Relaxed surfaces of Zn8PbSn3O16 (P2)

Miller indices refer to the conventional cell with roughly a = 6.1 Å, b = 6.1 Å, c = 8.7 Å, beta = 90.0°. A slab's termination, or an adsorbate's site, needn't be the most stable one. Unless it was free, the lattice is the bulk crystal's, which may come from another functional.

A (001) slab (64 O, 4 Pb, 12 Sn and 32 Zn atoms), relaxed in r2SCAN with the first 58 atoms held:
112
Lattice="8.7142 0 0 0.0069 8.7142 0 0 0 31.7387" pbc="T T F"
Zn 4.334 2.108 11.588
Zn 8.695 6.465 11.588
Zn 7.695 0.951 12.644
O 1.028 1.125 12.596
Sn 1.132 3.159 12.644
O 7.734 3.158 12.56
Zn 3.341 5.308 12.644
O 5.389 5.482 12.596
O 3.38 7.515 12.56
Sn 5.493 7.516 12.644
O 5.488 0.914 12.728
O 3.166 3.261 12.692
O 1.135 5.271 12.728
O 7.527 7.618 12.692
Zn 6.541 4.313 13.7
Zn 2.187 8.67 13.7
O 7.52 1.03 14.728
O 1.113 3.357 14.72
O 3.167 5.387 14.728
O 5.474 7.714 14.72
O 3.382 1.14 14.807
Sn 5.488 1.116 14.797
O 5.409 3.158 14.849
Zn 3.373 3.356 14.78
Sn 1.135 5.473 14.797
O 7.743 5.497 14.807
O 1.055 7.515 14.849
Zn 7.734 7.713 14.78
Zn 8.651 2.172 15.869
Zn 4.297 6.529 15.869
O 5.336 1.13 16.869
O 3.262 3.257 16.892
O 0.982 5.488 16.869
O 7.622 7.614 16.892
Pb 3.121 1.145 16.974
Zn 5.313 3.312 16.974
Pb 7.482 5.502 16.974
Zn 0.959 7.669 16.974
O 1.009 1.006 17.056
O 7.495 3.288 17.078
O 5.37 5.363 17.056
O 3.141 7.645 17.078
Zn 2.097 4.33 18.078
Zn 6.457 8.687 18.078
O 3.126 0.884 19.14
O 5.467 3.216 19.098
O 7.487 5.241 19.14
O 1.113 7.573 19.098
Zn 0.91 0.895 19.168
O 7.593 1.103 19.22
Sn 7.509 3.135 19.151
O 0.911 3.155 19.227
Zn 5.271 5.252 19.168
O 3.239 5.46 19.22
Sn 3.155 7.492 19.151
O 5.272 7.512 19.227
Zn 4.311 2.085 20.248
Zn 8.672 6.442 20.248
O 1.229 0.765 7.635
Zn 8.638 1.918 7.94
O 5.377 1.274 8.198
O 0.925 5.554 8.169
Pb 3.279 1.112 8.266
O 3.243 3.201 8.265
Pb 7.565 5.613 8.312
Zn 1.04 7.563 8.334
O 7.727 7.715 8.279
Zn 5.25 3.26 8.435
O 7.542 3.25 8.41
O 5.563 5.189 8.362
O 3.093 7.713 8.441
Zn 6.427 0.02 9.327
Zn 2.097 4.401 9.311
O 7.713 1.149 10.446
O 3.096 0.93 10.471
O 0.939 3.15 10.544
O 5.508 3.242 10.518
Sn 7.534 3.195 10.514
Zn 5.31 5.299 10.454
O 7.53 5.271 10.486
O 3.272 5.478 10.521
Sn 3.194 7.514 10.469
O 1.143 7.611 10.482
Zn 1.008 0.878 10.632
O 5.304 7.547 10.558
O 7.705 3.149 21.242
Zn 3.296 5.219 21.196
O 5.449 0.882 21.327
O 1.01 1.09 21.286
Sn 1.094 3.123 21.322
O 3.142 3.241 21.319
O 1.182 5.274 21.343
O 3.365 7.456 21.259
Sn 5.489 7.505 21.271
O 7.502 7.593 21.302
Zn 7.691 0.945 21.391
O 5.312 5.47 21.365
Zn 2.179 0.022 22.506
Zn 6.568 4.33 22.538
O 1.186 3.41 23.337
O 7.325 0.799 23.448
Sn 5.388 1.185 23.358
Sn 0.992 5.44 23.394
Zn 7.801 7.624 23.39
O 5.375 7.698 23.387
Zn 3.254 3.177 23.452
O 5.296 3.176 23.479
O 1.092 7.438 23.494
O 3.405 1.151 23.591
O 7.721 5.601 23.555
Zn 4.105 6.521 23.818
O 2.955 5.189 23.976

A (001) slab (64 O, 4 Pb, 12 Sn and 32 Zn atoms), relaxed in r2SCAN:
112
Lattice="6.1644 0 0 0 12.3189 0 0 0 31.7387" pbc="T T F"
O 5.077 0.089 7.009
O 1.129 9.599 7.231
Zn 6.111 10.98 7.21
O 1.725 3.691 7.305
O 1.588 5.184 7.289
Pb 3.806 4.755 7.415
Zn 4.619 0.962 8.514
Zn 4.771 8.618 9.078
Sn 1.467 9.274 9.15
Sn 1.466 3.114 9.336
Zn 1.206 5.944 9.26
O 5.748 10.303 9.337
O 0.251 1.438 9.398
O 6.11 4.426 9.446
O 0.22 7.606 9.356
O 3.056 7.882 9.364
O 2.722 10.846 9.433
O 3.03 1.592 9.462
O 2.993 4.569 9.477
Zn 1.554 12.314 9.489
Zn 4.591 4.579 10.644
Zn 4.334 10.835 10.584
O 1.588 2.93 11.433
O 1.556 6.187 11.425
O 1.522 9.058 11.36
Zn 0.021 1.427 11.55
Zn 0.03 7.55 11.503
Sn 3.005 7.592 11.49
O 1.571 0.095 11.572
O 4.585 0.132 11.599
Sn 3.064 1.483 11.603
O 4.578 6.288 11.588
O 4.499 9.072 11.597
O 4.602 2.895 11.687
Zn 1.521 10.681 12.544
Zn 1.553 4.596 12.588
O 3.154 7.738 13.589
O 6.07 7.728 13.601
O 3.207 1.598 13.667
O 6.104 1.569 13.655
Sn 4.732 3.063 13.747
O 3.243 4.564 13.712
O 6.104 4.576 13.748
Zn 4.775 6.151 13.66
Sn 4.676 9.209 13.666
O 3.219 10.727 13.676
O 6.073 10.709 13.713
Zn 4.816 12.307 13.683
Zn 1.507 7.729 14.744
Zn 1.537 1.579 14.796
O 4.593 9.345 15.741
O 4.626 3.195 15.803
O 4.644 6.151 15.774
Pb 3.047 10.922 15.85
Zn 6.127 10.905 15.847
O 4.644 12.314 15.784
Zn 6.137 4.745 15.891
Pb 3.052 4.762 15.889
O 1.474 9.354 15.935
O 1.506 3.185 15.998
O 1.456 6.155 15.954
O 1.455 12.31 15.964
Zn 4.562 7.738 16.943
Zn 4.592 1.569 16.994
O 0.027 4.549 18.026
Sn 1.367 9.222 17.992
O 2.857 10.724 18.027
O 6.159 10.735 17.99
O 0.029 1.569 18.137
O 2.945 1.579 18.15
Sn 1.423 3.049 18.073
O 2.88 4.568 18.063
Zn 1.283 6.148 18.055
O 6.16 7.729 18.083
O 2.892 7.758 18.071
Zn 1.324 12.31 18.079
Zn 4.578 4.521 19.194
Zn 4.546 10.755 19.15
O 1.6 2.912 20.142
O 1.514 6.292 20.14
Sn 3.035 7.643 20.136
O 1.498 9.055 20.052
O 1.521 0.129 20.15
Sn 3.094 1.432 20.249
Zn 6.07 1.39 20.236
O 4.529 6.254 20.167
Zn 6.078 7.586 20.189
O 4.544 0.027 20.314
O 4.511 9.09 20.305
O 4.578 2.898 20.379
Zn 1.509 10.738 21.095
Zn 1.765 4.675 21.155
O 3.377 4.686 22.306
Zn 4.546 6.155 22.25
O 5.848 7.598 22.341
O 3.069 7.752 22.276
O 6.153 10.585 22.293
O 3.107 10.728 22.262
O 5.88 1.447 22.383
O 3.044 1.722 22.375
O 0.352 4.143 22.402
Sn 4.634 9.274 22.402
Zn 4.893 12.103 22.479
Sn 4.632 3.115 22.589
Zn 1.328 2.459 22.661
Zn 1.48 7.122 23.225
Pb 2.293 10.914 24.323
O 4.374 9.85 24.433
O 4.511 11.344 24.449
O 4.971 3.44 24.508
Zn 6.152 4.82 24.528
O 1.022 6.248 24.73

A (001) slab (64 O, 4 Pb, 12 Sn and 32 Zn atoms), relaxed in r2SCAN with the first 56 atoms held:
112
Lattice="8.7142 0 0 0.0069 8.7142 0 0 0 30.7188" pbc="T T F"
O 7.543 1.053 11.499
O 1.136 3.38 11.491
O 3.19 5.41 11.499
O 5.497 7.737 11.491
Sn 5.511 1.139 11.568
O 3.405 1.163 11.578
O 5.432 3.181 11.621
Zn 3.396 3.378 11.551
Sn 1.158 5.496 11.568
O 7.765 5.52 11.578
O 1.078 7.538 11.621
Zn 7.757 7.736 11.551
Zn 8.674 2.195 12.641
Zn 4.32 6.552 12.641
O 5.359 1.153 13.64
O 1.005 5.51 13.64
Pb 3.144 1.168 13.745
O 3.285 3.28 13.663
Zn 5.336 3.335 13.745
Pb 7.505 5.525 13.745
O 7.645 7.637 13.663
Zn 0.982 7.692 13.745
O 1.032 1.029 13.827
O 7.518 3.311 13.85
O 5.393 5.386 13.827
O 3.164 7.668 13.85
Zn 2.12 4.353 14.849
Zn 6.48 8.71 14.849
Zn 0.933 0.918 15.939
O 3.149 0.907 15.912
O 5.49 3.239 15.869
Sn 7.532 3.158 15.922
Zn 5.294 5.275 15.939
O 7.51 5.264 15.912
Sn 3.178 7.515 15.922
O 1.136 7.596 15.869
O 7.616 1.126 15.991
O 0.934 3.178 15.999
O 3.262 5.483 15.991
O 5.295 7.535 15.999
Zn 4.334 2.108 17.019
Zn 8.695 6.465 17.019
O 1.028 1.125 18.027
O 7.734 3.158 17.99
O 5.389 5.482 18.027
O 3.38 7.515 17.99
Zn 7.695 0.951 18.075
Sn 1.132 3.159 18.075
O 3.166 3.261 18.122
Zn 3.341 5.308 18.075
Sn 5.493 7.516 18.075
O 7.527 7.618 18.122
O 5.488 0.914 18.159
O 1.135 5.271 18.159
Zn 6.541 4.313 19.13
Zn 2.187 8.67 19.13
O 3.055 0.881 7.206
O 7.415 5.238 7.206
Zn 1.047 0.994 7.342
O 7.786 1.228 7.301
O 5.499 3.345 7.256
Zn 5.408 5.351 7.342
O 3.433 5.586 7.301
O 1.146 7.702 7.256
O 0.876 3.041 7.359
Sn 7.503 3.231 7.398
O 5.237 7.398 7.359
Sn 3.15 7.588 7.398
Zn 4.274 2.112 8.211
Zn 8.634 6.469 8.211
Zn 7.714 0.943 9.374
Sn 1.151 3.181 9.42
O 7.744 3.182 9.427
O 3.186 3.267 9.446
Zn 3.36 5.3 9.374
O 3.39 7.539 9.427
Sn 5.511 7.538 9.42
O 7.547 7.624 9.446
O 5.507 0.936 9.468
O 1.038 1.147 9.452
O 1.153 5.293 9.468
O 5.399 5.504 9.452
Zn 6.553 4.343 10.503
Zn 2.199 8.7 10.503
O 1.146 3.356 20.136
O 7.482 0.999 20.228
Sn 5.412 1.112 20.248
O 5.364 3.146 20.19
O 3.146 5.351 20.203
Sn 1.104 5.477 20.199
O 7.721 5.5 20.237
O 1.041 7.513 20.216
O 5.508 7.718 20.153
Zn 7.731 7.666 20.177
Zn 3.322 3.267 20.261
O 3.338 1.087 20.467
Zn 8.693 2.33 21.276
Zn 4.357 6.637 21.265
Zn 5.422 3.342 22.248
O 5.545 1.183 22.334
O 0.948 5.364 22.259
Zn 1.152 7.732 22.25
O 3.425 3.359 22.446
O 5.368 5.372 22.447
Pb 7.477 5.399 22.425
O 7.837 7.473 22.442
O 0.605 0.956 22.55
O 7.414 3.292 22.505
Zn 7.358 0.636 22.635
O 2.989 7.101 22.624
Zn 2.875 5.151 22.726
Pb 3.106 1.127 22.859

A (110) slab (48 O, 3 Pb, 9 Sn and 24 Zn atoms), relaxed in r2SCAN with the first 30 atoms held:
84
Lattice="8.6594 0 0 0.0231 8.7142 0 0 0 27.4622" pbc="T T F"
Zn 1.133 2.222 11.538
Zn 5.426 6.503 11.567
Zn 6.493 0.954 12.521
O 6.44 3.214 12.52
O 8.606 1.06 12.614
O 4.406 1.167 12.621
O 0.145 5.541 12.583
O 2.17 7.563 12.65
Zn 0.046 7.723 12.559
Sn 4.364 3.201 12.724
O 2.289 3.404 12.71
O 4.286 5.314 12.725
Sn 2.218 5.521 12.73
O 6.582 7.632 12.719
Zn 7.595 4.388 13.702
Zn 3.303 0.001 13.778
O 6.527 0.945 14.737
Pb 0.035 1.2 14.726
O 8.607 7.7 14.741
O 4.322 3.305 14.758
O 2.292 5.437 14.762
O 6.46 5.521 14.847
Sn 6.534 7.553 14.761
O 0.123 3.312 14.865
Zn 4.376 5.352 14.932
O 2.202 1.19 14.981
Zn 2.235 3.405 14.971
O 4.466 7.559 14.968
Zn 5.426 2.15 15.924
Zn 1.156 6.582 15.895
O 4.077 0.79 7.773
Zn 5.357 2.015 7.934
O 0.099 1.236 8.167
O 8.408 5.165 8.221
O 4.452 5.505 8.206
O 6.335 7.563 8.211
O 2.18 3.092 8.254
Zn 0.118 3.241 8.268
Zn 6.46 5.493 8.258
Sn 2.07 1.103 8.434
O 6.509 3.294 8.353
Sn 4.353 7.478 8.447
O 2.341 7.79 8.468
Zn 7.576 0.003 9.209
Zn 3.288 4.337 9.297
Pb 0.073 5.563 10.266
O 2.325 1.089 10.445
O 6.369 1.188 10.388
Sn 6.534 3.237 10.441
O 8.585 3.319 10.427
O 6.534 5.309 10.434
O 0.106 7.674 10.481
O 4.322 7.696 10.459
O 4.45 3.187 10.583
O 2.22 5.52 10.599
Zn 2.214 7.738 10.605
Zn 4.329 0.972 10.679
Zn 0.041 3.447 16.815
Zn 6.53 5.359 16.91
O 6.469 7.585 16.892
O 4.28 0.982 17.017
O 0.151 1.218 16.995
O 6.664 3.271 17.017
O 8.643 5.426 17.007
O 4.424 5.521 17.006
O 2.303 7.771 16.996
Sn 2.232 1.143 17.059
O 2.099 3.196 17.073
Sn 4.398 7.556 17.122
Zn 7.587 0.003 18.157
Zn 3.316 4.378 18.25
Sn 6.418 3.198 19.032
O 6.615 5.242 19.039
O 2.249 1.042 19.141
O 4.172 7.853 19.096
Zn 4.474 1.066 19.189
O 6.497 1.214 19.231
Pb 0.033 5.612 19.152
Zn 2.23 7.571 19.183
O 4.447 3.092 19.263
O 2.109 5.538 19.327
O 0.215 7.701 19.287
Zn 0.929 2.145 19.592
O 8.363 3.414 19.788

A (101) slab (48 O, 3 Pb, 9 Sn and 24 Zn atoms), relaxed in r2SCAN with the first 34 atoms held:
84
Lattice="6.1594 0 0 0 10.6106 0 0 0 29.5123" pbc="T T F"
Zn 1.573 1.724 11.578
Zn 4.578 7.051 11.633
Pb 1.397 5.267 12.241
Zn 4.766 10.572 12.241
Zn 4.578 3.483 12.849
Zn 1.573 8.809 12.904
O 4.587 1.623 13.5
O 1.589 1.729 13.562
O 0.002 4.414 13.588
O 2.972 4.453 13.571
O 1.584 6.931 13.641
O 3.233 9.724 13.585
O 6.09 9.703 13.55
O 4.572 7.024 13.66
Zn 0.011 0.92 14.583
Sn 3.09 0.884 14.664
Zn 1.412 3.486 14.756
Sn 3.09 6.088 14.849
Sn 4.725 8.791 14.756
Zn 0.011 6.052 14.929
O 1.584 0.041 15.872
O 2.972 2.518 15.941
O 0.002 2.558 15.925
O 3.233 7.858 15.928
O 4.572 10.558 15.852
O 1.589 5.243 15.95
O 4.587 5.348 16.012
O 6.09 7.879 15.962
Zn 1.573 8.773 16.609
Zn 4.578 3.488 16.664
Pb 1.397 1.705 17.272
Zn 4.766 7.01 17.272
Zn 1.573 5.247 17.934
Zn 4.578 10.531 17.879
Pb 1.511 8.809 6.988
Zn 1.567 1.73 8.477
Zn 4.669 7.111 8.462
O 0.131 8.054 8.496
O 2.997 8.051 8.502
O 1.633 10.436 8.523
O 3.196 2.648 8.622
O 6.13 2.648 8.569
O 4.597 5.271 8.553
O 1.578 5.361 8.68
O 4.642 10.551 8.761
Zn 0.014 4.451 9.397
Sn 3.11 4.444 9.614
Sn 4.722 1.759 9.688
Zn 1.46 7.057 9.73
Zn 0.01 9.662 9.826
Sn 3.106 9.671 9.81
O 4.596 3.517 10.823
O 3.213 0.809 10.921
O 6.106 0.831 10.94
O 1.622 3.592 10.882
O 2.988 6.103 10.94
O 0.011 6.169 10.908
O 1.573 8.815 10.89
O 4.59 8.885 10.973
O 4.59 8.67 18.527
O 6.146 0.865 18.625
O 3.017 0.957 18.57
O 6.097 6.107 18.56
O 3.198 6.156 18.594
O 1.545 8.793 18.585
O 1.565 3.425 18.673
O 4.571 3.47 18.795
Sn 3.037 8 19.75
Sn 4.687 5.322 19.754
Zn 0.007 8.003 19.806
Sn 3.01 2.527 19.88
Zn 6.134 2.485 19.867
Zn 1.407 10.541 20.067
O 1.541 7.129 20.811
O 4.579 7.054 20.762
O 1.488 1.771 20.893
O 2.983 9.688 20.87
O 0.009 9.603 20.973
O 3.22 4.315 21.074
O 6.038 4.413 21.121
Zn 1.556 5.328 21.095
O 4.511 1.827 21.177
Zn 4.61 10.494 21.156
Zn 4.72 3.476 22.077

A (010) slab (32 O, 2 Pb, 6 Sn and 16 Zn atoms), relaxed in r2SCAN with the first 28 atoms held:
56
Lattice="6.1644 0 0 -0.0325 8.6593 0 0 0 25.3529" pbc="T T F"
Zn 4.609 1.104 10.392
O 0.051 2.246 10.4
O 2.939 2.254 10.385
O 3.193 6.406 10.385
O 6.08 6.413 10.4
Zn 1.523 7.555 10.392
Sn 3.066 4.33 10.539
Zn -0.016 4.33 10.58
O 1.555 4.282 11.904
O 4.577 4.377 11.904
O 1.49 0.082 11.974
Zn 1.341 2.194 11.983
Zn 4.79 6.465 11.983
O 4.642 8.577 11.974
Zn 0 0 13.385
Pb 3.082 0 13.369
Zn 4.588 3.274 13.545
Zn 1.543 5.385 13.545
O 0.041 2.124 13.562
O 2.901 2.167 13.557
O 3.231 6.493 13.557
O 6.091 6.535 13.562
O 1.526 0.105 14.945
O 4.606 8.555 14.945
Sn 1.428 2.177 15.063
Sn 4.704 6.482 15.063
O 1.571 4.245 15.205
O 4.561 4.414 15.205
Pb 3.082 0 6.892
O 0.029 1.945 7.424
O 6.103 6.714 7.424
O 2.946 2.247 7.456
O 3.186 6.412 7.456
Zn 0 0 7.647
Zn 4.631 2.907 7.876
Zn 1.501 5.753 7.876
O 1.636 0.09 8.761
O 4.496 8.569 8.761
Sn 1.492 2.168 8.851
Sn 4.639 6.492 8.851
O 1.534 4.246 9.083
O 4.598 4.413 9.083
Zn 4.639 1.086 16.519
O 6.146 2.282 16.487
O -0.014 6.378 16.487
Zn 1.493 7.573 16.519
O 2.951 2.133 16.593
O 3.181 6.527 16.593
Sn 3.066 4.33 16.786
Zn -0.016 4.33 16.885
Zn 1.281 1.993 17.986
Zn 4.85 6.667 17.986
O 0.752 0.067 18.079
O 1.561 3.921 18.072
O 4.571 4.738 18.072
O 5.38 8.592 18.079

A (101) slab (96 O, 6 Pb, 18 Sn and 48 Zn atoms), relaxed in r2SCAN:
168
Lattice="10.6106 0 0 0 12.3189 0 0 0 29.5123" pbc="T T F"
Pb 8.81 10.843 6.96
Zn 3.54 7.562 7.461
Zn 7.117 1.525 8.438
O 2.584 6.259 8.418
Zn 7.096 7.69 8.393
O 5.177 7.768 8.376
O 5.262 1.614 8.47
Zn 1.69 4.56 8.454
O 2.682 9.049 8.468
O 8.022 9.353 8.476
Zn 1.7 10.745 8.49
O 10.427 10.671 8.493
O 8.049 12.21 8.462
O 2.612 0.019 8.551
O 2.643 2.968 8.603
O 7.975 3.145 8.638
O 7.969 6.118 8.583
O 5.336 10.693 8.612
O 10.481 4.609 8.694
O 5.253 4.652 8.683
O 10.544 1.52 8.78
O 10.555 7.707 8.754
Zn 4.469 0.002 9.135
Zn 7.063 4.679 9.495
Sn 4.433 3.054 9.598
Sn 1.751 1.445 9.699
Zn 4.477 6.124 9.695
Zn 9.607 6.122 9.667
Sn 4.467 9.265 9.678
Zn 7.051 10.902 9.678
Zn 9.64 0.026 9.84
Sn 9.642 3.105 9.764
Sn 1.684 7.595 9.775
Sn 9.641 9.229 9.796
O 3.524 7.699 10.745
O 3.498 1.607 10.815
O 6.185 0.013 10.862
O 0.837 0.051 10.938
O 6.066 3.164 10.935
O 3.562 4.587 10.88
O 8.793 4.615 10.903
O 6.142 6.178 10.904
O 0.845 9.169 10.852
O 6.109 9.301 10.917
O 3.551 10.649 10.887
O 8.828 10.762 10.872
O 8.9 1.589 11.005
O 0.795 2.929 10.955
O 0.855 6.207 10.974
O 8.909 7.733 10.975
Zn 7.057 1.593 11.657
Zn 1.712 4.548 11.651
Zn 7.076 7.711 11.679
Zn 1.719 10.788 11.654
Zn 10.577 1.436 12.215
Pb 5.3 4.737 12.223
Zn 10.522 7.507 12.237
Pb 5.264 10.988 12.188
Zn 3.467 1.61 12.815
Zn 8.808 4.6 12.859
Zn 3.496 7.746 12.871
Zn 8.815 10.771 12.873
O 9.711 0.092 13.527
O 1.615 1.597 13.518
O 1.618 7.747 13.465
O 4.465 9.366 13.528
O 4.403 0.024 13.573
O 9.72 2.957 13.609
O 4.453 3.195 13.585
O 1.726 4.593 13.617
O 4.426 6.158 13.561
O 9.695 6.228 13.574
O 9.726 9.089 13.558
O 6.933 10.749 13.593
O 1.732 10.759 13.599
O 7.01 1.59 13.68
O 6.944 4.578 13.651
O 7.031 7.738 13.672
Zn 0.915 0.013 14.605
Zn 0.92 6.173 14.609
Sn 8.791 1.449 14.74
Sn 0.877 3.09 14.704
Sn 0.883 9.238 14.651
Zn 3.484 4.764 14.757
Sn 8.791 7.609 14.772
Sn 6.094 9.249 14.809
Zn 3.487 10.923 14.756
Zn 6.051 0.014 14.903
Sn 6.088 3.079 14.861
Zn 6.057 6.173 14.907
O 10.551 1.579 15.841
O 10.572 7.75 15.832
O 7.887 0.069 15.938
O 0.039 4.59 15.92
O 5.239 4.6 15.913
O 2.569 6.183 15.94
O 7.862 9.117 15.903
O 2.519 9.354 15.927
O 0.027 10.738 15.862
O 5.245 10.752 15.895
O 5.354 1.588 16.048
O 7.856 2.93 15.954
O 2.507 3.207 15.985
O 7.871 6.252 15.986
O 5.356 7.757 15.994
O 2.546 12.317 15.952
Zn 3.475 1.586 16.642
Zn 8.767 4.611 16.639
Zn 3.504 7.769 16.698
Zn 8.774 10.76 16.654
Zn 7.06 1.348 17.275
Pb 1.707 4.828 17.324
Zn 7.005 7.596 17.298
Pb 1.672 10.897 17.29
Zn 10.506 1.552 17.834
Zn 5.252 4.628 17.859
Zn 10.525 7.752 17.855
Zn 5.26 10.707 17.862
O 6.116 0.047 18.538
O 8.673 1.574 18.537
O 8.682 7.748 18.507
O 0.83 0.019 18.608
O 0.863 3.141 18.595
O 3.421 4.49 18.625
O 8.754 4.603 18.641
O 6.134 6.211 18.574
O 6.176 9.089 18.557
O 0.905 9.324 18.577
O 3.409 10.746 18.633
O 8.789 10.774 18.609
O 6.127 3.01 18.66
O 0.787 6.173 18.65
O 3.474 7.767 18.698
O 3.447 1.54 18.768
Sn 5.287 1.436 19.737
Sn 7.942 3.07 19.716
Zn 7.942 6.185 19.672
Sn 7.94 9.264 19.748
Sn 2.504 3.106 19.834
Zn 10.531 4.743 19.834
Sn 5.221 7.605 19.813
Zn 2.495 12.284 19.817
Zn 7.975 12.282 19.846
Sn 2.538 9.213 19.915
Zn 10.519 10.838 20.017
Zn 2.503 6.161 20.378
O 7.038 7.68 20.732
O 7.027 1.547 20.758
O 1.718 10.811 20.829
O 7.101 10.769 20.818
O 1.636 4.533 20.9
O 4.328 9.127 20.909
O 9.607 9.304 20.874
O 9.614 12.277 20.93
O 4.289 2.889 21.044
O 9.56 3.194 21.037
O 7.155 4.512 21.02
Zn 5.271 4.586 21.023
O 4.36 6.178 20.961
O 1.71 7.774 21.042
O 4.388 0.1 21.094
Zn 10.486 1.53 21.12
O 1.794 1.609 21.136
O 9.533 6.051 21.051
Zn 10.466 7.684 21.075
Zn 5.281 10.72 21.058
Zn 3.432 1.402 22.051
Pb 8.772 4.684 22.552
